Relaxed structures from a DFT study of the reaction O-H* + Ta(NMe2)5 → O-Ta(NMe2)4* + HNMe2 (first ligand exchange) on hydroxylated monoclinic HfO2(-111), with 2.3 terminal OH and 2.3 bridging OH per nm²

They can include metastable forms and reference structures, such as a clean host or a free molecule. Learned potentials proposed many of the starting structures, and made any amorphous part.

A slab (C10H42Hf36N5O78Ta), relaxed in r2SCAN+rVV10 with the first 45 atoms held:
172
Lattice="11.8704 0 0 -4.9449 11.0328 0 0 0 30" pbc="T T F"
H 5.751 0.775 6.004
H 0.148 4.439 6
H 6.411 8.122 6.001
O 6.536 0.742 6.556
O 0.933 4.409 6.553
O 7.196 8.091 6.554
H 7.313 2.317 6.789
H 1.708 5.995 6.787
H -3.897 9.674 6.787
O 7.827 3.063 7.194
O 2.221 6.74 7.193
O -3.384 10.418 7.194
O 10.59 0.437 7.717
O 4.985 4.115 7.717
O -0.62 7.793 7.717
O 4.18 0.523 7.891
O -1.425 4.201 7.891
O 4.84 7.878 7.891
O 1.743 1.992 8.309
Hf 9.5 2.307 8.263
O 8.008 5.67 8.308
Hf 3.895 5.984 8.263
O 2.403 9.348 8.307
Hf -1.71 9.662 8.263
Hf 6.26 0.164 8.485
O 8.253 0.694 8.528
Hf 3.756 2.563 8.468
Hf 0.655 3.841 8.484
O 2.648 4.372 8.528
Hf -1.849 6.241 8.467
Hf 6.92 7.519 8.484
O -2.957 8.05 8.527
Hf 4.416 9.918 8.467
Hf 0.508 0.409 8.787
Hf 6.774 4.087 8.787
Hf 1.168 7.764 8.787
O 5.817 2.115 9.188
O 0.213 5.793 9.187
O 6.478 9.47 9.187
O -0.555 2.245 9.378
O 5.71 5.923 9.378
O 0.105 9.6 9.378
O 8.502 3.201 9.729
O 2.897 6.879 9.728
O -2.708 10.556 9.728
O 3.703 2.773 10.432
O -1.904 6.455 10.436
O 4.362 10.127 10.435
O 6.617 0.142 10.789
O 1.009 3.831 10.782
O 7.278 7.511 10.792
O 0.205 0.296 10.943
O 6.471 3.98 10.942
O 0.864 7.657 10.939
Hf 5.493 1.975 11.294
Hf -0.115 5.658 11.296
Hf 6.148 9.335 11.299
Hf -0.267 2.28 11.536
O 4.223 0.413 11.604
O -1.386 4.093 11.596
Hf 5.998 5.963 11.552
O 4.882 7.767 11.597
Hf 0.392 9.634 11.554
O 9.631 1.674 11.689
O 4.027 5.362 11.687
O -1.587 9.038 11.687
Hf 8.51 3.492 11.75
Hf 2.907 7.174 11.755
Hf -2.696 10.851 11.751
Hf 8.364 0.111 11.994
Hf 2.757 3.804 11.978
Hf -2.846 7.472 11.996
O 1.781 1.799 12.339
O 8.032 5.477 12.352
O 2.427 9.146 12.361
O 7.234 1.942 12.501
O 1.63 5.634 12.501
O -3.979 9.306 12.525
O 4.55 3 12.842
O -1.057 6.675 12.856
O 5.196 10.314 12.867
O -0.254 2.586 13.552
O 5.997 6.273 13.591
O 0.383 9.911 13.585
O 8.801 3.515 13.898
O 3.215 7.195 13.927
O -2.386 10.888 13.92
O 2.434 3.676 14.072
O -3.177 7.349 14.103
O 3.086 11.016 14.094
Hf 1.484 1.703 14.481
Hf 7.742 5.356 14.495
Hf 2.129 9.035 14.511
O 5.598 1.395 14.765
Hf 7.594 1.93 14.799
Hf 4.5 3.218 14.803
O 0.007 5.077 14.767
Hf 1.994 5.609 14.812
Hf -1.105 6.885 14.826
Hf -3.62 9.309 14.781
Hf 5.145 10.578 14.841
O 0.24 0.126 14.872
O 6.279 8.778 14.901
Hf -1.256 3.469 15.016
O 6.51 3.769 14.974
O 0.907 7.453 15.002
Hf 5.01 7.147 15.086
Hf -0.596 10.834 15.065
O 9.674 1.588 15.377
O 4.068 5.243 15.419
O -1.535 8.918 15.382
O -2.338 5.297 15.525
O 3.26 1.689 15.558
O 3.904 9.006 15.565
O 0.421 2.701 16.09
O 6.726 6.344 16.062
O 1.09 10.065 16.111
H 0.935 3.447 16.495
H 1.607 10.809 16.513
O 7.335 1.356 16.738
O 1.718 5.013 16.742
H 6.99 6.746 16.932
O -3.671 9.111 16.864
H -2.71 9.029 16.984
H 11.657 0.06 17.091
H 4.947 10.674 17.229
H 8.132 1.31 17.273
H 2.516 4.964 17.275
H -2.8 6.707 17.273
H 3.369 0.22 17.545
H -1.056 7.089 17.477
H 4.938 6.377 17.754
H 4.992 8.177 17.812
C 5.869 11.003 17.773
C -2.003 6.812 18.002
H 10.571 0.987 18.12
H -1.096 9.716 18.331
H 6.875 5.117 18.401
H -1.81 5.812 18.42
C 5.232 7.259 18.356
H 1.528 1.524 18.482
C -1.523 10.701 18.513
N 6.643 7.216 18.703
N 6.141 10.103 18.848
N -2.354 7.77 19.007
H 4.126 0.247 19.128
Ta 7.825 8.951 19.126
N -2.833 10.616 19.113
C 6.967 5.878 19.192
H 4.575 7.233 19.24
H 4.075 9.887 19.262
C 1.633 0.927 19.401
H 7.98 5.853 19.589
H -0.34 7.928 19.638
C 5.023 10.121 19.772
H 0.664 0.892 19.897
H 6.284 5.569 19.998
H 2.337 1.462 20.055
C -1.349 7.789 20.055
H 9.849 0.087 20.221
H -1.338 6.839 20.611
H 5.157 9.403 20.577
H -1.533 8.596 20.761
N 7.648 8.879 21.114
H 6.217 7.334 21.16
H -2.896 10.448 21.555
C 6.829 7.923 21.838
C -3.561 9.755 22.065
H 7.451 7.236 22.429
H 6.162 8.44 22.543
H -4.297 10.331 22.644
H -2.972 9.171 22.787

A slab (C10H42Hf36N5O78Ta), relaxed in r2SCAN+rVV10 with the first 45 atoms held:
172
Lattice="11.8704 0 0 -4.9449 11.0328 0 0 0 30" pbc="T T F"
H 5.751 0.775 6.004
H 0.148 4.439 6
H 6.411 8.122 6.001
O 6.536 0.742 6.556
O 0.933 4.409 6.553
O 7.196 8.091 6.554
H 7.313 2.317 6.789
H 1.708 5.995 6.787
H -3.897 9.674 6.787
O 7.827 3.063 7.194
O 2.221 6.74 7.193
O -3.384 10.418 7.194
O 10.59 0.437 7.717
O 4.985 4.115 7.717
O -0.62 7.793 7.717
O 4.18 0.523 7.891
O -1.425 4.201 7.891
O 4.84 7.878 7.891
O 1.743 1.992 8.309
Hf 9.5 2.307 8.263
O 8.008 5.67 8.308
Hf 3.895 5.984 8.263
O 2.403 9.348 8.307
Hf -1.71 9.662 8.263
Hf 6.26 0.164 8.485
O 8.253 0.694 8.528
Hf 3.756 2.563 8.468
Hf 0.655 3.841 8.484
O 2.648 4.372 8.528
Hf -1.849 6.241 8.467
Hf 6.92 7.519 8.484
O -2.957 8.05 8.527
Hf 4.416 9.918 8.467
Hf 0.508 0.409 8.787
Hf 6.774 4.087 8.787
Hf 1.168 7.764 8.787
O 5.817 2.115 9.188
O 0.213 5.793 9.187
O 6.478 9.47 9.187
O -0.555 2.245 9.378
O 5.71 5.923 9.378
O 0.105 9.6 9.378
O 8.502 3.201 9.729
O 2.897 6.879 9.728
O -2.708 10.556 9.728
O 3.699 2.765 10.432
O -1.902 6.454 10.435
O 4.364 10.133 10.435
O 6.614 0.142 10.789
O 1.008 3.829 10.783
O 7.281 7.521 10.787
O 0.205 0.294 10.943
O 6.468 3.975 10.941
O 0.865 7.656 10.94
Hf 5.494 1.975 11.293
Hf -0.113 5.656 11.294
Hf 6.147 9.334 11.295
Hf -0.273 2.278 11.538
Hf 6.005 5.96 11.538
O 4.224 0.409 11.616
O -1.385 4.094 11.604
O 4.881 7.77 11.579
Hf 0.39 9.628 11.553
O 9.627 1.677 11.693
O 4.027 5.359 11.685
O -1.593 9.035 11.688
Hf -2.695 10.849 11.748
Hf 8.506 3.508 11.766
Hf 2.913 7.175 11.761
Hf 8.361 0.115 11.99
Hf 2.757 3.802 11.975
Hf -2.853 7.459 11.998
O 1.775 1.793 12.343
O 8.031 5.487 12.348
O 2.43 9.149 12.361
O 7.231 1.943 12.505
O 1.63 5.632 12.502
O -3.985 9.309 12.543
O 4.544 2.994 12.839
O -1.055 6.676 12.852
O 5.199 10.318 12.867
O -0.266 2.568 13.558
O 5.99 6.285 13.551
O 0.377 9.879 13.59
O 8.802 3.508 13.913
O 3.206 7.2 13.933
O -2.391 10.882 13.922
O 2.424 3.67 14.068
O -3.166 7.364 14.108
O 3.085 11.014 14.091
Hf 1.478 1.707 14.484
Hf 2.15 9.021 14.518
Hf 7.686 5.403 14.575
O 0.002 5.073 14.75
O 5.593 1.382 14.761
Hf 7.592 1.932 14.792
Hf 4.492 3.212 14.798
Hf 1.997 5.615 14.799
Hf -1.103 6.873 14.817
Hf -3.626 9.32 14.764
Hf 5.14 10.579 14.831
O 0.242 0.13 14.922
O 6.291 8.799 14.912
Hf -1.271 3.476 15.013
O 6.496 3.747 14.968
O 0.903 7.451 15.024
Hf -0.585 10.824 15.049
Hf 5.079 7.109 15.102
O 9.667 1.579 15.408
O 4.048 5.224 15.419
O -1.55 8.92 15.434
O 3.253 1.683 15.564
O -2.332 5.317 15.558
O 3.917 9.027 15.593
O 6.673 6.322 16.024
O 0.417 2.713 16.094
O 1.091 10.06 16.116
H 0.929 3.477 16.475
H 1.608 10.813 16.504
O 7.321 1.36 16.743
O 1.705 5.018 16.742
H -2.638 8.999 16.874
O -3.606 9.155 16.928
H -0.092 0.285 17.22
H 8.142 1.306 17.242
H 2.525 4.943 17.237
H -2.643 6.768 17.413
H 5.134 10.754 17.403
H 3.736 0.631 17.592
H 7.108 7.141 17.602
H -0.899 7.156 17.561
H 5.166 8.419 17.794
C 10.961 0.154 17.925
H 4.892 6.658 17.991
C -1.833 6.938 18.12
H 10.641 1.155 18.248
H -0.919 9.996 18.18
H 1.915 1.886 18.282
C 5.362 7.552 18.426
C -1.262 10.989 18.464
H -1.64 5.985 18.636
N 6.811 7.343 18.572
H 6.581 5.247 18.73
N -2.14 8.006 19.041
N 6.38 10.347 19.043
N -2.622 10.966 18.981
Ta -3.738 9.306 19.088
H 4.389 0.366 19.199
C 1.886 1.303 19.213
C 7.019 6.076 19.296
H 8.082 5.89 19.427
H 4.905 7.729 19.399
H -0.108 8.307 19.534
H 4.338 10.025 19.495
H 0.87 1.329 19.598
H 2.548 1.799 19.937
C -1.073 8.119 20.025
C 5.279 10.311 19.986
H 6.545 6.13 20.276
H 10.059 0.276 20.421
H -0.962 7.189 20.603
H -1.267 8.937 20.719
H 5.478 9.609 20.793
N -3.891 9.079 21.077
H 8.486 7.051 21.247
H 0.672 0.097 21.382
C 8.171 7.883 21.87
C -4.054 10.228 21.951
H 7.249 7.596 22.398
H -3.138 10.405 22.532
H -2.929 8.046 22.637
H 6.999 10.071 22.669

A slab (C10H42Hf36N5O78Ta), relaxed in r2SCAN+rVV10 with the first 45 atoms held:
172
Lattice="11.8704 0 0 -4.9449 11.0328 0 0 0 30" pbc="T T F"
H 5.751 0.775 6.004
H 0.148 4.439 6
H 6.411 8.122 6.001
O 6.536 0.742 6.556
O 0.933 4.409 6.553
O 7.196 8.091 6.554
H 7.313 2.317 6.789
H 1.708 5.995 6.787
H -3.897 9.674 6.787
O 7.827 3.063 7.194
O 2.221 6.74 7.193
O -3.384 10.418 7.194
O 10.59 0.437 7.717
O 4.985 4.115 7.717
O -0.62 7.793 7.717
O 4.18 0.523 7.891
O -1.425 4.201 7.891
O 4.84 7.878 7.891
O 1.743 1.992 8.309
Hf 9.5 2.307 8.263
O 8.008 5.67 8.308
Hf 3.895 5.984 8.263
O 2.403 9.348 8.307
Hf -1.71 9.662 8.263
Hf 6.26 0.164 8.485
O 8.253 0.694 8.528
Hf 3.756 2.563 8.468
Hf 0.655 3.841 8.484
O 2.648 4.372 8.528
Hf -1.849 6.241 8.467
Hf 6.92 7.519 8.484
O -2.957 8.05 8.527
Hf 4.416 9.918 8.467
Hf 0.508 0.409 8.787
Hf 6.774 4.087 8.787
Hf 1.168 7.764 8.787
O 5.817 2.115 9.188
O 0.213 5.793 9.187
O 6.478 9.47 9.187
O -0.555 2.245 9.378
O 5.71 5.923 9.378
O 0.105 9.6 9.378
O 8.502 3.201 9.729
O 2.897 6.879 9.728
O -2.708 10.556 9.728
O 3.704 2.773 10.431
O -1.903 6.459 10.435
O 4.362 10.133 10.437
O 6.62 0.142 10.79
O 1.009 3.831 10.78
O 7.278 7.512 10.792
O 0.204 0.297 10.944
O 6.472 3.98 10.943
O 0.865 7.658 10.939
Hf 5.497 1.974 11.291
Hf -0.116 5.658 11.296
Hf 6.146 9.337 11.3
Hf -0.268 2.281 11.537
O 4.225 0.412 11.599
O -1.389 4.093 11.589
Hf 6 5.965 11.553
O 4.882 7.767 11.592
Hf 0.393 9.635 11.553
O 9.631 1.675 11.699
O 4.03 5.359 11.691
O -1.585 9.038 11.69
Hf -2.695 10.852 11.749
Hf 8.509 3.493 11.752
Hf 2.909 7.171 11.753
Hf 8.364 0.112 12.004
Hf 2.756 3.802 11.974
Hf -2.846 7.473 11.995
O 1.782 1.798 12.336
O 8.033 5.48 12.351
O 2.429 9.145 12.361
O 7.232 1.943 12.507
O 1.63 5.633 12.499
O -3.978 9.308 12.524
O 4.549 2.988 12.839
O -1.056 6.673 12.857
O 5.187 10.306 12.871
O -0.24 2.609 13.547
O 6.002 6.281 13.59
O 0.39 9.919 13.587
O 8.802 3.529 13.902
O 3.218 7.192 13.923
O -2.375 10.892 13.916
O 2.437 3.678 14.068
O -3.171 7.354 14.104
O 3.074 11.012 14.114
Hf 1.485 1.706 14.477
Hf 7.746 5.363 14.498
Hf 2.14 9.025 14.501
O 0.246 0.126 14.85
O 5.605 1.4 14.814
Hf 7.615 1.941 14.814
Hf 4.5 3.222 14.793
O 0.01 5.08 14.771
Hf 1.995 5.608 14.81
Hf -1.101 6.886 14.827
Hf -3.617 9.313 14.779
Hf 5.147 10.577 14.847
O 6.286 8.776 14.908
Hf -1.253 3.471 15.02
O 6.507 3.776 14.96
O 0.91 7.454 15
Hf 5.016 7.147 15.091
Hf -0.596 10.834 15.058
O 9.697 1.573 15.314
O 4.071 5.241 15.418
O -1.529 8.926 15.389
O -2.332 5.305 15.527
O 3.259 1.692 15.558
O 3.905 8.995 15.566
O 0.423 2.699 16.088
O 6.727 6.342 16.066
O 1.097 10.048 16.124
H 0.938 3.443 16.497
H 1.655 10.734 16.539
O 1.724 5.013 16.742
O 7.484 1.574 16.795
H 6.981 6.747 16.94
O -3.672 9.133 16.862
H 11.618 0.065 17.047
H -2.712 9.052 16.99
H 4.891 10.724 17.216
H 6.699 1.823 17.288
H 2.523 4.969 17.274
H -2.801 6.74 17.263
H -1.061 7.125 17.49
H 3.379 0.266 17.596
H 4.922 6.376 17.743
C 5.834 11.023 17.736
H 4.971 8.179 17.789
C -2.014 6.844 18.003
H 10.553 1.008 18.086
C 5.214 7.264 18.338
H 6.871 5.128 18.412
H -1.826 5.843 18.421
H -1.114 9.75 18.373
H 1.499 1.551 18.482
C -1.543 10.734 18.557
N 6.625 7.228 18.685
N 6.11 10.116 18.808
N -2.38 7.799 19.006
Ta 7.792 8.978 19.112
N -2.867 10.644 19.122
H 4.092 0.264 19.205
C 6.952 5.899 19.195
H 4.556 7.243 19.221
H 4.042 9.913 19.217
C 1.587 0.952 19.401
H 7.964 5.884 19.596
H -0.377 7.94 19.677
C 4.989 10.136 19.732
H 0.608 0.912 19.876
H 6.266 5.599 20.001
H 2.274 1.489 20.073
C -1.395 7.805 20.073
H 9.82 0.1 20.184
H 5.117 9.412 20.533
H -1.4 6.852 20.624
H -1.586 8.609 20.781
H 6.149 7.371 21.13
N 7.596 8.901 21.098
H -2.946 10.463 21.557
C 6.764 7.95 21.814
C -3.616 9.77 22.059
H 7.376 7.252 22.404
H 6.099 8.47 22.518
H -4.355 10.345 22.634
H -3.035 9.18 22.783

A slab (C10H42Hf36N5O78Ta), relaxed in r2SCAN+rVV10 with the first 45 atoms held:
172
Lattice="11.8704 0 0 -4.9449 11.0328 0 0 0 30" pbc="T T F"
H 5.751 0.775 6.004
H 0.148 4.439 6
H 6.411 8.122 6.001
O 6.536 0.742 6.556
O 0.933 4.409 6.553
O 7.196 8.091 6.554
H 7.313 2.317 6.789
H 1.708 5.995 6.787
H -3.897 9.674 6.787
O 7.827 3.063 7.194
O 2.221 6.74 7.193
O -3.384 10.418 7.194
O 10.59 0.437 7.717
O 4.985 4.115 7.717
O -0.62 7.793 7.717
O 4.18 0.523 7.891
O -1.425 4.201 7.891
O 4.84 7.878 7.891
O 1.743 1.992 8.309
Hf 9.5 2.307 8.263
O 8.008 5.67 8.308
Hf 3.895 5.984 8.263
O 2.403 9.348 8.307
Hf -1.71 9.662 8.263
Hf 6.26 0.164 8.485
O 8.253 0.694 8.528
Hf 3.756 2.563 8.468
Hf 0.655 3.841 8.484
O 2.648 4.372 8.528
Hf -1.849 6.241 8.467
Hf 6.92 7.519 8.484
O -2.957 8.05 8.527
Hf 4.416 9.918 8.467
Hf 0.508 0.409 8.787
Hf 6.774 4.087 8.787
Hf 1.168 7.764 8.787
O 5.817 2.116 9.188
O 0.213 5.793 9.187
O 6.478 9.47 9.187
O -0.556 2.245 9.378
O 5.71 5.923 9.378
O 0.104 9.6 9.378
O 8.502 3.201 9.728
O 2.897 6.879 9.728
O -2.708 10.556 9.728
O 3.702 2.772 10.432
O -1.904 6.455 10.436
O 4.362 10.127 10.435
O 6.616 0.142 10.788
O 1.009 3.83 10.782
O 7.278 7.511 10.792
O 0.205 0.296 10.943
O 6.471 3.98 10.942
O 0.864 7.657 10.94
Hf 5.493 1.975 11.294
Hf -0.115 5.658 11.296
Hf 6.148 9.334 11.299
Hf -0.267 2.28 11.537
O 4.223 0.413 11.605
O -1.386 4.093 11.596
Hf 5.998 5.963 11.552
O 4.882 7.767 11.597
Hf 0.392 9.633 11.552
O 9.631 1.674 11.69
O 4.027 5.361 11.687
O -1.588 9.037 11.686
Hf 8.51 3.493 11.751
Hf 2.907 7.173 11.756
Hf -2.697 10.851 11.751
Hf 8.365 0.11 11.994
Hf 2.757 3.803 11.978
Hf -2.846 7.472 11.996
O 1.78 1.798 12.34
O 8.032 5.478 12.352
O 2.427 9.146 12.361
O 7.234 1.942 12.501
O 1.63 5.632 12.502
O -3.98 9.305 12.525
O 4.55 3 12.842
O -1.057 6.675 12.858
O 5.195 10.314 12.867
O -0.254 2.586 13.552
O 5.997 6.274 13.589
O 0.382 9.909 13.583
O 8.801 3.516 13.897
O 3.213 7.194 13.927
O -2.388 10.888 13.918
O 2.434 3.674 14.074
O -3.174 7.351 14.104
O 3.086 11.016 14.094
Hf 1.484 1.702 14.483
Hf 7.741 5.357 14.497
Hf 2.129 9.033 14.51
O 5.599 1.394 14.761
Hf 7.594 1.93 14.797
Hf 4.5 3.216 14.803
O 0.006 5.078 14.769
Hf 1.994 5.608 14.811
Hf -1.105 6.885 14.828
Hf -3.621 9.31 14.783
Hf 5.144 10.578 14.84
O 0.238 0.126 14.872
O 6.277 8.779 14.898
Hf -1.257 3.469 15.017
O 6.51 3.768 14.974
O 0.907 7.453 15.005
Hf 5.012 7.145 15.087
Hf -0.595 10.832 15.058
O 9.673 1.588 15.377
O 4.068 5.241 15.416
O -1.538 8.924 15.388
O -2.338 5.297 15.525
O 3.261 1.683 15.561
O 3.903 9.004 15.565
O 0.42 2.699 16.091
O 6.728 6.346 16.056
O 1.086 10.066 16.111
H 0.935 3.446 16.495
H 1.603 10.812 16.511
O 7.331 1.358 16.737
O 1.72 5.009 16.741
H 6.975 6.731 16.946
O -3.683 9.118 16.867
H -2.723 9.044 17
H 11.624 0.036 17.087
H 4.905 10.675 17.216
H 8.126 1.314 17.275
H 2.519 4.959 17.274
H -2.781 6.724 17.255
H -1.044 7.134 17.477
H 3.321 0.338 17.673
H 4.935 6.295 17.753
H 4.968 8.098 17.785
C 5.832 10.978 17.764
C -1.991 6.839 17.992
H 10.55 0.959 18.131
C 5.223 7.188 18.339
H 6.903 5.072 18.377
H -1.787 5.839 18.407
H -1.154 9.781 18.351
H 1.432 1.538 18.607
C -1.588 10.75 18.594
N 6.639 7.167 18.672
N 6.088 10.053 18.822
N -2.367 7.785 18.998
Ta 7.786 8.929 19.121
C 6.987 5.836 19.166
H 4.573 7.173 19.228
H 4.016 9.819 19.196
N -2.91 10.614 19.163
H 4.048 0.242 19.27
C 1.525 0.901 19.5
H 8.004 5.83 19.555
H -0.363 7.974 19.651
C 4.954 10.048 19.727
H 0.546 0.828 19.972
H 6.316 5.518 19.978
C -1.374 7.814 20.056
H 9.768 0.004 20.194
H 2.205 1.418 20.195
H 5.077 9.315 20.521
H -1.352 6.861 20.607
H -1.578 8.614 20.766
H 6.127 7.294 21.105
N 7.579 8.821 21.106
H -2.958 10.368 21.6
C 6.74 7.86 21.801
C -3.631 9.667 22.086
H 7.346 7.151 22.382
H 6.073 8.371 22.51
H -4.368 10.231 22.674
H -3.052 9.059 22.796

A slab (C8H35Hf36N4O78Ta), relaxed in r2SCAN+rVV10 with the first 45 atoms held:
162
Lattice="11.8704 0 0 -4.9449 11.0328 0 0 0 30" pbc="T T F"
H 5.751 0.775 6.004
H 0.148 4.439 6
H 6.411 8.122 6.001
O 6.536 0.742 6.556
O 0.933 4.409 6.553
O 7.196 8.091 6.554
H 7.313 2.317 6.789
H 1.708 5.995 6.787
H -3.897 9.674 6.787
O 7.827 3.063 7.194
O 2.221 6.74 7.193
O -3.384 10.418 7.194
O 10.59 0.437 7.717
O 4.985 4.115 7.717
O -0.62 7.793 7.717
O 4.18 0.523 7.891
O -1.425 4.201 7.891
O 4.84 7.878 7.891
O 1.743 1.992 8.309
Hf 9.5 2.307 8.263
O 8.008 5.67 8.308
Hf 3.895 5.984 8.263
O 2.403 9.348 8.307
Hf -1.71 9.662 8.263
Hf 6.26 0.164 8.485
O 8.253 0.694 8.528
Hf 3.756 2.563 8.468
Hf 0.655 3.841 8.484
O 2.648 4.372 8.528
Hf -1.849 6.241 8.467
Hf 6.92 7.519 8.484
O -2.957 8.05 8.527
Hf 4.416 9.918 8.467
Hf 0.508 0.409 8.787
Hf 6.774 4.087 8.787
Hf 1.168 7.764 8.787
O 5.817 2.115 9.188
O 0.213 5.793 9.187
O 6.478 9.47 9.187
O -0.555 2.245 9.378
O 5.71 5.923 9.378
O 0.105 9.6 9.378
O 8.502 3.201 9.729
O 2.897 6.879 9.728
O -2.708 10.556 9.728
O 3.694 2.768 10.434
O -1.903 6.439 10.433
O 4.359 10.112 10.434
O 6.609 0.142 10.782
O 1.009 3.825 10.788
O 7.273 7.514 10.798
O 0.209 0.296 10.938
O 6.466 3.982 10.945
O 0.864 7.651 10.937
Hf 5.489 1.981 11.292
Hf -0.108 5.654 11.296
Hf 6.149 9.331 11.294
Hf -0.269 2.276 11.543
Hf 0.387 9.627 11.537
O 4.222 0.413 11.613
O -1.376 4.09 11.629
Hf 5.994 5.966 11.598
O 4.884 7.77 11.621
O 9.624 1.679 11.66
Hf 8.507 3.495 11.745
O 4.024 5.355 11.693
O -1.595 9.039 11.667
Hf -2.697 10.856 11.747
Hf 2.917 7.165 11.764
Hf 8.359 0.123 11.972
Hf 2.754 3.793 11.988
Hf -2.845 7.468 11.977
O 8.044 5.475 12.335
O 1.771 1.795 12.357
O 2.423 9.14 12.351
O 7.228 1.95 12.485
O 1.637 5.627 12.509
O -3.98 9.311 12.535
O 4.542 2.997 12.847
O -1.041 6.693 12.839
O 5.224 10.371 12.842
O -0.286 2.5 13.576
O 5.998 6.243 13.629
O 0.352 9.877 13.57
O 8.794 3.489 13.899
O -2.415 10.878 13.914
O 8.015 0.002 14.047
O 3.214 7.188 13.965
O 2.421 3.651 14.088
O -3.163 7.343 14.069
Hf 1.465 1.676 14.517
Hf 7.716 5.347 14.477
Hf 2.111 9.023 14.48
O 0.005 5.061 14.726
O 5.585 1.382 14.751
Hf 7.583 1.916 14.784
Hf 4.483 3.209 14.809
Hf 2.002 5.601 14.808
Hf -1.107 6.874 14.804
O 6.266 8.751 14.813
Hf -3.624 9.266 14.756
Hf 5.149 10.586 14.798
Hf -1.266 3.469 15.018
O 6.502 3.745 14.971
O 0.896 7.444 15.019
Hf -0.609 10.82 15.034
O 0.262 0.077 15.053
Hf 5.012 7.195 15.234
O 9.658 1.56 15.412
O 4.056 5.215 15.442
O -1.586 8.945 15.443
O -2.324 5.312 15.468
O 3.886 9.079 15.461
O 3.252 1.655 15.585
O 0.409 2.712 16.098
O 6.812 6.26 16.113
O 1.072 10.063 16.097
H 0.92 3.473 16.488
H 1.589 10.815 16.484
O 7.316 1.357 16.738
O 1.664 5.009 16.741
O 8.03 8.566 16.786
H 8.146 1.289 17.22
H 6.18 4.113 17.204
H -3.015 8.812 17.221
H 2.459 4.955 17.277
H 5.843 9.801 17.345
H -0.853 6.422 17.437
N 5.175 7.8 17.51
H -1.701 4.27 17.745
H 4.091 9.625 17.66
H 3.073 7.557 17.758
Ta 7.222 6.87 17.942
C 5.082 9.215 17.877
H 8.428 4.008 17.972
H 4.041 6.077 17.97
C 4.02 7.151 18.148
C 5.876 4.139 18.248
N 9.059 6.017 18.161
C -1.551 6.712 18.25
H -1.67 7.797 18.229
H 4.783 4.009 18.303
C 9.281 4.595 18.314
H -4.421 10.088 18.632
H 6.325 3.276 18.757
N 6.283 5.383 18.879
H 5.271 9.345 18.949
H -1.009 6.456 19.173
H 4.012 7.315 19.235
H 9.485 4.327 19.363
N 7.652 8.16 19.46
C -4.093 9.601 19.545
H -3.044 9.884 19.725
H 4.796 5.136 20.341
C 5.863 5.386 20.27
H 7.195 10.01 20.383
H 8.29 6.489 20.6
H 6.009 6.362 20.728
C 8.251 7.576 20.656
H -2.592 7.942 20.79
H 6.414 4.634 20.852
H 7.685 7.853 21.557
